Relaxed structures: R-3c LaAlO3(10-14) on Fm-3m AgCl(110)

1 cell of LaAlO3(10-14) on 2 of AgCl(110), with [1-210] along [001]; the film is strained by +2.9% and +2.9% in the plane and −1.2% along its normal. The learned potential PET-MAD placed the film on the substrate, for up to three pairs of terminations. DFT then relaxed up to 6 Å on each side of the interface, with the rest of the substrate held and the rest of the film rigid, and the same atoms of each slab alone.

The interface (24 Ag, 14 Al, 24 Cl, 14 La and 42 O atoms), relaxed in r2SCAN+rVV10:
118
Lattice="0 5.5021 0 -7.7811 0 0 0 0 56" pbc="T T F"
Cl -5.828 0.021 7.58
Cl -1.937 0.021 7.58
Ag -5.84 2.767 7.903
Ag -1.95 2.767 7.903
Ag -7.771 0.017 9.471
Ag -3.881 0.017 9.471
Cl -3.894 2.77 9.702
Cl -0.003 2.77 9.702
Cl -5.828 0.006 11.555
Cl -1.937 0.006 11.555
Ag -5.841 2.75 11.645
Ag -1.95 2.75 11.645
Ag -3.891 0 13.544
Ag 0 0 13.544
Cl -3.891 2.751 13.544
Cl 0 2.751 13.544
Cl -5.836 0 15.49
Cl -1.945 0 15.49
Ag -5.836 2.751 15.49
Ag -1.945 2.751 15.49
Ag -3.891 0 17.435
Ag 0 0 17.435
Cl -3.891 2.751 17.435
Cl 0 2.751 17.435
Cl -5.836 0 19.38
Cl -1.945 0 19.38
Ag -5.836 2.751 19.38
Ag -1.945 2.751 19.38
Ag -3.891 0 21.326
Ag 0 0 21.326
Cl -3.891 2.751 21.326
Cl 0 2.751 21.326
Cl -5.836 0 23.271
Cl -1.945 0 23.271
Ag -5.836 2.751 23.271
Ag -1.945 2.751 23.271
Ag -7.749 0.111 25.117
Ag -3.857 5.409 25.119
Cl -3.92 2.686 25.327
Cl -0.031 2.834 25.323
Cl -1.887 0.088 26.968
Cl -5.779 5.439 26.967
Ag -2.001 2.735 27.476
Ag -5.893 2.788 27.456
Ag -4.024 0.955 28.536
Ag -0.126 4.575 28.535
Cl -7.549 1.77 29.325
Cl -3.657 3.769 29.332
O -3.776 1.102 30.674
O -7.665 4.44 30.675
La -1.789 0.056 31.615
La -5.679 5.488 31.616
Al -3.74 2.631 31.704
O -1.783 2.667 31.73
Al -7.633 2.912 31.706
O -5.675 2.872 31.733
O -7.558 1.226 32.681
O -3.664 4.316 32.68
O -3.799 1.567 33.199
O -7.694 3.974 33.2
O -1.792 0.137 34.246
O -5.683 5.405 34.237
Al -7.63 0.011 34.268
Al -3.742 0.029 34.267
La -5.681 2.782 34.275
La -1.793 2.763 34.276
O -7.538 1.543 35.429
O -3.657 4 35.429
O -3.847 1.227 35.75
O -7.725 4.316 35.752
La -5.696 0.018 36.911
La -1.806 0.023 36.912
O -1.808 2.597 36.9
Al -7.639 2.771 36.911
Al -3.749 2.771 36.911
O -5.69 2.944 36.92
O -7.53 1.291 38.127
O -3.619 4.252 38.131
O -3.863 1.499 38.332
O -7.771 4.039 38.331
Al -7.646 0.019 39.549
Al -3.756 0.02 39.549
La -5.704 2.774 39.549
La -1.813 2.77 39.548
O -5.706 5.348 39.538
O -1.807 0.193 39.558
O -7.516 1.501 40.769
O -3.647 4.042 40.765
O -3.888 1.288 40.969
O -7.761 4.25 40.97
La -5.711 0.018 42.186
La -1.821 0.023 42.187
O -1.822 2.597 42.176
Al -7.654 2.771 42.187
Al -3.763 2.771 42.187
O -5.705 2.944 42.195
O -7.572 1.213 43.325
O -3.666 4.327 43.328
O -3.853 1.548 43.67
O -7.752 3.991 43.67
Al -7.661 0.02 44.825
Al -3.769 0.019 44.826
La -5.718 2.787 44.814
La -1.831 2.757 44.816
O -5.719 5.407 44.84
O -1.827 0.133 44.851
O -7.598 1.567 45.853
O -3.715 3.973 45.854
O -3.844 1.261 46.443
O -7.731 4.282 46.444
Al -7.656 2.55 47.362
O -1.842 2.682 47.43
O -5.732 2.859 47.436
Al -3.769 2.993 47.364
La -1.844 0.053 47.527
La -5.734 5.495 47.528
O -7.636 1.072 48.429
O -3.744 4.47 48.429

The strained slab of R-3c LaAlO3(10-14) alone (14 Al, 14 La and 42 O atoms), relaxed in r2SCAN+rVV10:
70
Lattice="0 5.5021 0 -7.7811 0 0 0 0 32" pbc="T T F"
O -3.754 1.081 7.116
O -7.643 4.469 7.117
La -5.666 0.005 8.008
La -1.775 0.044 8.008
O -1.778 2.707 8.106
O -5.669 2.841 8.111
Al -3.734 2.551 8.18
Al -7.627 2.999 8.181
O -7.569 1.261 9.095
O -3.675 4.288 9.094
O -3.784 1.578 9.69
O -7.68 3.971 9.691
Al -7.626 0.021 10.716
Al -3.738 0.026 10.717
O -1.788 0.131 10.694
La -5.674 2.789 10.728
La -1.785 2.761 10.729
O -5.679 5.418 10.683
O -7.536 1.556 11.868
O -3.656 3.994 11.868
O -3.838 1.218 12.214
O -7.716 4.331 12.216
La -5.691 0.021 13.361
La -1.8 0.026 13.362
O -1.802 2.6 13.35
Al -7.634 2.774 13.361
Al -3.743 2.773 13.361
O -5.684 2.947 13.37
O -7.525 1.294 14.577
O -3.613 4.255 14.581
O -3.857 1.502 14.782
O -7.766 4.042 14.782
Al -7.641 0.022 15.999
Al -3.751 0.023 15.999
O -1.801 0.196 16.008
La -5.698 2.777 16
La -1.808 2.772 15.999
O -5.7 5.351 15.988
O -7.511 1.504 17.219
O -3.642 4.045 17.215
O -3.882 1.29 17.419
O -7.755 4.253 17.42
La -5.706 0.021 18.637
La -1.815 0.026 18.638
O -1.817 2.6 18.626
Al -7.649 2.774 18.637
Al -3.758 2.773 18.637
O -5.699 2.947 18.646
O -7.566 1.216 19.776
O -3.66 4.33 19.778
O -3.847 1.551 20.12
O -7.747 3.994 20.12
Al -7.655 0.023 21.276
Al -3.763 0.022 21.276
O -1.822 0.136 21.302
La -5.713 2.79 21.264
La -1.825 2.76 21.266
O -5.713 5.41 21.291
O -7.592 1.57 22.304
O -3.709 3.975 22.304
O -3.838 1.264 22.893
O -7.725 4.285 22.894
Al -7.651 2.553 23.812
Al -3.763 2.996 23.814
O -1.837 2.685 23.88
O -5.726 2.862 23.886
La -1.838 0.056 23.977
La -5.728 5.497 23.978
O -7.63 1.075 24.879
O -3.739 4.473 24.88

The interface (24 Ag, 14 Al, 24 Cl, 14 La and 42 O atoms), relaxed in r2SCAN+rVV10:
118
Lattice="0 5.5021 0 -7.7811 0 0 0 0 56" pbc="T T F"
Cl -5.828 0.021 7.518
Cl -1.937 0.021 7.518
Ag -5.84 2.767 7.84
Ag -1.95 2.767 7.84
Ag -7.771 0.017 9.409
Ag -3.881 0.017 9.409
Cl -3.894 2.77 9.639
Cl -0.003 2.77 9.639
Cl -5.828 0.006 11.493
Cl -1.937 0.006 11.493
Ag -5.841 2.75 11.582
Ag -1.95 2.75 11.582
Ag -3.891 0 13.482
Ag 0 0 13.482
Cl -3.891 2.751 13.482
Cl 0 2.751 13.482
Cl -5.836 0 15.427
Cl -1.945 0 15.427
Ag -5.836 2.751 15.427
Ag -1.945 2.751 15.427
Ag -3.891 0 17.372
Ag 0 0 17.372
Cl -3.891 2.751 17.372
Cl 0 2.751 17.372
Cl -5.836 0 19.318
Cl -1.945 0 19.318
Ag -5.836 2.751 19.318
Ag -1.945 2.751 19.318
Ag -3.891 0 21.263
Ag 0 0 21.263
Cl -3.891 2.751 21.263
Cl 0 2.751 21.263
Cl -5.836 0 23.208
Cl -1.945 0 23.208
Ag -5.836 2.751 23.208
Ag -1.945 2.751 23.208
Ag -3.89 5.472 25.055
Ag -0.012 5.469 25.066
Cl -7.764 2.719 25.241
Cl -3.888 2.721 25.243
Cl -5.829 5.47 26.916
Cl -1.961 5.458 26.94
Ag -1.688 2.696 27.329
Ag -5.574 2.69 27.404
Ag -0.285 4.945 28.641
Ag -4.252 4.962 28.703
Cl -3.362 2.37 29.326
Cl -7.344 2.349 29.359
O -7.236 5.173 30.595
O -3.495 5.191 30.681
La -1.472 0.765 31.558
La -5.378 0.871 31.641
O -5.359 3.413 31.739
Al -7.274 3.74 31.72
Al -3.442 3.72 31.757
O -1.473 3.763 31.762
O -3.297 2.076 32.705
O -7.428 2.158 32.785
O -7.167 4.939 33.093
O -3.534 4.842 33.209
O -1.475 0.729 34.258
Al -7.315 0.866 34.273
Al -3.412 0.888 34.274
O -5.361 1.081 34.262
La -5.376 3.634 34.327
La -1.447 3.625 34.262
O -3.294 2.408 35.453
O -7.436 2.252 35.593
O -7.191 5.007 35.602
O -3.534 5.182 35.76
La -5.371 0.897 36.923
La -1.48 0.892 36.922
O -5.372 3.471 36.912
Al -7.313 3.645 36.923
Al -3.423 3.645 36.923
O -1.474 3.818 36.932
O -3.314 2.165 38.139
O -7.183 5.126 38.143
O -7.427 2.373 38.344
O -3.555 4.913 38.343
O -1.489 0.72 39.55
Al -7.321 0.894 39.561
Al -3.43 0.893 39.561
O -5.372 1.067 39.569
La -5.378 3.644 39.56
La -1.488 3.648 39.561
O -3.3 2.375 40.781
O -7.212 4.916 40.777
O -7.453 2.162 40.981
O -3.544 5.124 40.981
La -5.386 0.897 42.199
La -1.495 0.892 42.198
O -5.387 3.471 42.187
Al -7.328 3.645 42.198
Al -3.438 3.645 42.198
O -1.489 3.818 42.207
O -7.214 5.196 43.344
O -3.326 2.259 43.519
O -3.561 5.016 43.501
O -7.445 2.415 43.669
Al -7.331 0.895 44.84
Al -3.446 0.877 44.843
O -5.393 1.081 44.837
La -5.366 3.605 44.792
O -1.494 0.754 44.859
La -1.533 3.597 44.858
O -7.208 4.844 45.886
O -3.584 4.938 45.989
O -3.355 2.207 46.315
O -7.422 2.122 46.434
O -1.512 3.725 47.403
Al -7.297 3.779 47.353
Al -3.48 3.812 47.387
La -5.387 0.785 47.508
O -5.379 3.446 47.491
La -1.502 0.704 47.571
O -7.295 5.259 48.433
O -3.481 5.286 48.497

The strained slab of R-3c LaAlO3(10-14) alone (14 Al, 14 La and 42 O atoms), relaxed in r2SCAN+rVV10:
70
Lattice="0 5.5021 0 -7.7811 0 0 0 0 32" pbc="T T F"
O -7.273 5.279 7.064
O -3.458 5.263 7.13
La -1.469 0.721 7.969
La -5.368 0.802 8.042
O -5.372 3.431 8.057
O -1.465 3.72 8.15
Al -7.271 3.815 8.17
Al -3.459 3.788 8.202
O -3.328 2.123 9.127
O -7.401 2.196 9.221
O -7.155 4.929 9.568
O -3.558 4.841 9.668
O -1.48 0.736 10.676
Al -7.311 0.869 10.714
Al -3.421 0.891 10.714
O -5.361 1.086 10.722
La -1.451 3.599 10.695
La -5.386 3.602 10.77
O -3.291 2.409 11.888
O -7.444 2.255 12.028
O -7.197 5.013 12.055
O -3.529 5.186 12.208
La -5.373 0.89 13.364
La -1.482 0.886 13.363
O -5.375 3.464 13.352
Al -7.316 3.638 13.363
Al -3.425 3.639 13.363
O -1.476 3.812 13.372
O -3.316 2.159 14.579
O -7.186 5.12 14.583
O -7.43 2.366 14.784
O -3.557 4.906 14.784
O -1.492 0.713 15.99
Al -7.323 0.888 16.001
Al -3.432 0.887 16.001
O -5.374 1.061 16.01
La -5.38 3.637 16.001
La -1.49 3.641 16.002
O -3.302 2.369 17.221
O -7.214 4.91 17.217
O -7.455 2.155 17.421
O -3.546 5.117 17.422
La -5.388 0.89 18.64
La -1.497 0.886 18.639
O -5.389 3.464 18.628
Al -7.33 3.638 18.639
Al -3.44 3.639 18.639
O -1.491 3.812 18.648
O -7.216 5.189 19.785
O -3.563 5.009 19.942
O -3.328 2.252 19.959
O -7.447 2.409 20.109
La -5.368 3.599 21.232
O -1.496 0.748 21.3
Al -7.333 0.889 21.281
Al -3.448 0.871 21.284
O -5.395 1.074 21.277
La -1.535 3.59 21.298
O -7.211 4.838 22.327
O -3.586 4.931 22.43
O -3.357 2.2 22.755
O -7.424 2.116 22.875
O -1.515 3.718 23.844
Al -7.299 3.773 23.794
Al -3.482 3.805 23.827
La -5.389 0.778 23.949
O -5.381 3.439 23.932
La -1.504 0.697 24.012
O -7.297 5.253 24.873
O -3.484 5.28 24.937

The interface (24 Ag, 14 Al, 24 Cl, 14 La and 42 O atoms), relaxed in r2SCAN+rVV10:
118
Lattice="0 5.5021 0 -7.7811 0 0 0 0 56" pbc="T T F"
Cl -5.828 0.021 7.523
Cl -1.937 0.021 7.523
Ag -5.84 2.767 7.845
Ag -1.95 2.767 7.845
Ag -7.771 0.017 9.414
Ag -3.881 0.017 9.414
Cl -3.894 2.77 9.644
Cl -0.003 2.77 9.644
Cl -5.828 0.006 11.498
Cl -1.937 0.006 11.498
Ag -5.841 2.75 11.587
Ag -1.95 2.75 11.587
Ag -3.891 0 13.487
Ag 0 0 13.487
Cl -3.891 2.751 13.487
Cl 0 2.751 13.487
Cl -5.836 0 15.432
Cl -1.945 0 15.432
Ag -5.836 2.751 15.432
Ag -1.945 2.751 15.432
Ag -3.891 0 17.377
Ag 0 0 17.377
Cl -3.891 2.751 17.377
Cl 0 2.751 17.377
Cl -5.836 0 19.323
Cl -1.945 0 19.323
Ag -5.836 2.751 19.323
Ag -1.945 2.751 19.323
Ag -3.891 0 21.268
Ag 0 0 21.268
Cl -3.891 2.751 21.268
Cl 0 2.751 21.268
Cl -5.836 0 23.213
Cl -1.945 0 23.213
Ag -5.836 2.751 23.213
Ag -1.945 2.751 23.213
Ag -3.984 0.136 25.089
Ag -0.094 5.322 25.083
Cl -7.748 2.613 25.244
Cl -3.859 2.852 25.241
Cl -2.103 0.161 26.925
Cl -5.995 5.298 26.925
Ag -5.475 2.734 27.402
Ag -1.582 2.723 27.402
Ag -7.359 0.97 28.649
Ag -3.468 4.485 28.648
Cl -4.388 1.394 29.434
Cl -0.5 4.06 29.436
O -0.283 1.499 30.596
O -4.171 3.954 30.597
La -2.343 2.671 31.577
La -6.234 2.782 31.576
Al -0.37 0.098 31.742
Al -4.264 5.354 31.743
O -2.338 0.173 31.762
O -6.229 5.278 31.756
O -4.414 1.49 32.742
O -0.517 3.962 32.743
O -0.241 1.233 33.139
O -4.141 4.22 33.14
O -2.329 2.531 34.256
Al -0.378 2.689 34.276
Al -4.266 2.762 34.275
O -6.218 2.918 34.271
La -6.199 5.483 34.299
La -2.308 5.471 34.299
O -4.388 1.331 35.567
O -0.245 1.376 35.641
O -4.119 4.074 35.64
O -0.51 4.117 35.566
O -2.316 0.145 36.936
La -6.213 2.726 36.928
La -2.322 2.722 36.927
O -6.215 5.3 36.916
Al -4.265 5.475 36.928
Al -0.375 5.474 36.928
O -0.245 1.454 38.147
O -4.157 3.995 38.144
O -4.397 1.24 38.348
O -0.489 4.202 38.348
O -2.332 2.549 39.554
Al -4.272 2.723 39.565
Al -0.382 2.724 39.565
O -6.214 2.896 39.574
La -6.22 5.473 39.565
La -2.33 5.477 39.566
O -0.273 1.244 40.781
O -4.142 4.205 40.785
O -4.386 1.451 40.986
O -0.514 3.991 40.986
O -2.331 0.145 42.212
La -6.228 2.726 42.204
La -2.337 2.722 42.203
O -6.229 5.3 42.192
Al -4.28 5.475 42.203
Al -0.389 5.474 42.203
O -4.405 1.403 43.46
O -0.499 4.039 43.459
O -0.267 1.307 43.575
O -4.169 4.137 43.573
Al -4.279 2.695 44.844
Al -0.386 2.749 44.844
La -6.237 5.476 44.84
La -2.347 5.476 44.839
O -2.327 2.57 44.855
O -6.216 2.873 44.869
O -4.359 1.202 45.931
O -0.478 4.24 45.933
O -0.29 1.446 46.415
O -4.175 3.996 46.416
Al -4.278 0.207 47.412
Al -0.392 5.237 47.412
O -2.313 0.082 47.489
La -2.309 2.691 47.544
La -6.199 2.758 47.544
O -6.203 5.36 47.479
O -4.312 1.692 48.477
O -0.419 3.75 48.477

The strained slab of R-3c LaAlO3(10-14) alone (14 Al, 14 La and 42 O atoms), relaxed in r2SCAN+rVV10:
70
Lattice="0 5.5021 0 -7.7811 0 0 0 0 32" pbc="T T F"
O -0.374 1.687 7.087
O -4.263 3.757 7.087
La -6.261 2.749 8.008
La -2.371 2.695 8.008
O -2.364 0.073 8.081
Al -0.397 0.209 8.149
Al -4.29 5.235 8.149
O -6.255 5.37 8.074
O -4.388 1.45 9.137
O -0.492 3.993 9.137
O -0.31 1.199 9.627
O -4.209 4.245 9.627
O -2.349 2.565 10.685
Al -0.399 2.691 10.716
Al -4.288 2.753 10.716
O -6.239 2.877 10.699
La -6.23 5.473 10.725
La -2.34 5.474 10.724
O -4.397 1.307 11.983
O -0.519 4.136 11.981
O -0.277 1.4 12.098
O -4.15 4.045 12.097
O -2.337 0.143 13.372
La -6.234 2.724 13.364
La -2.343 2.719 13.363
O -6.235 5.297 13.352
Al -4.286 5.472 13.363
Al -0.395 5.471 13.363
O -0.265 1.451 14.583
O -4.177 3.992 14.579
O -4.418 1.237 14.783
O -0.509 4.2 14.784
O -2.352 2.546 15.99
Al -4.293 2.72 16.001
Al -0.403 2.721 16.001
O -6.235 2.894 16.01
La -6.241 5.47 16.001
La -2.35 5.475 16.002
O -0.294 1.241 17.217
O -4.163 4.202 17.221
O -4.407 1.449 17.422
O -0.535 3.988 17.421
O -2.352 0.143 18.648
La -6.248 2.724 18.639
La -2.358 2.719 18.638
O -6.25 5.297 18.628
Al -4.301 5.472 18.639
Al -0.41 5.471 18.639
O -4.426 1.4 19.895
O -0.519 4.036 19.895
O -0.287 1.305 20.011
O -4.19 4.134 20.008
O -2.347 2.567 21.291
Al -4.3 2.693 21.28
Al -0.407 2.747 21.28
O -6.237 2.87 21.305
La -6.258 5.473 21.276
La -2.367 5.473 21.274
O -4.38 1.199 22.367
O -0.499 4.238 22.368
O -0.311 1.444 22.851
O -4.195 3.994 22.851
Al -4.298 0.204 23.848
Al -0.412 5.235 23.848
O -2.333 0.08 23.924
O -6.224 5.357 23.915
La -2.33 2.688 23.98
La -6.22 2.756 23.98
O -4.333 1.69 24.912
O -0.44 3.748 24.912
